Relaxed surfaces of NaPd3Tl5 (P6/mmm)

Miller indices refer to the conventional cell with roughly a = 5.6 Å, c = 8.0 Å. A slab's termination, or an adsorbate's site, needn't be the most stable one. Unless it was free, the lattice is the bulk crystal's, which may come from another functional.

A (0001) slab (4 Na, 12 Pd and 20 Tl atoms), relaxed in r2SCAN:
36
Lattice="5.6627 0 0 0 9.8081 0 0 0 30.5483" pbc="T T F"
Na 0 0 7.858
Tl 0 3.27 8.95
Tl 0 6.538 8.95
Tl 2.831 1.631 8.987
Tl 2.831 8.178 8.987
Tl 2.831 4.904 11.193
Tl 0 0 11.338
Pd 0 4.904 11.318
Pd 2.831 0 11.416
Pd 1.423 2.452 11.372
Pd 4.24 2.452 11.372
Pd 1.423 7.356 11.372
Pd 4.24 7.356 11.372
Tl 2.831 1.644 13.746
Tl 0 3.282 13.699
Tl 0 6.526 13.699
Tl 2.831 8.164 13.746
Na 2.831 4.904 15.248
Na 0 0 15.301
Tl 2.831 1.622 16.85
Tl 0 3.26 16.802
Tl 0 6.548 16.802
Tl 2.831 8.186 16.85
Pd 0 4.904 19.132
Pd 2.831 0 19.23
Pd 1.409 2.452 19.177
Pd 4.254 2.452 19.177
Tl 2.831 4.904 19.21
Pd 1.409 7.356 19.177
Pd 4.254 7.356 19.177
Tl 0 0 19.356
Tl 2.831 1.634 21.598
Tl 0 3.274 21.562
Tl 0 6.535 21.562
Tl 2.831 8.174 21.598
Na 2.831 4.904 22.69

A (0001) slab (2 Na, 6 Pd and 10 Tl atoms), relaxed in r2SCAN with the first 5 atoms held:
18
Lattice="5.6627 0 0 -2.8314 4.9041 0 0 0 28.9816" pbc="T T F"
Tl 2.831 1.635 13.707
Tl 0 3.269 13.707
Na 0 0 15.274
Tl 2.831 1.635 16.841
Tl 0 3.269 16.841
Na 0 0 7.967
Tl 2.831 1.635 8.961
Tl 0 3.269 8.961
Tl 0 0 11.345
Pd 2.831 0 11.363
Pd -1.416 2.452 11.363
Pd 1.416 2.452 11.363
Pd 2.831 0 19.204
Pd -1.416 2.452 19.204
Pd 1.416 2.452 19.204
Tl 0 0 19.355
Tl 2.831 1.635 21.606
Tl 0 3.269 21.606
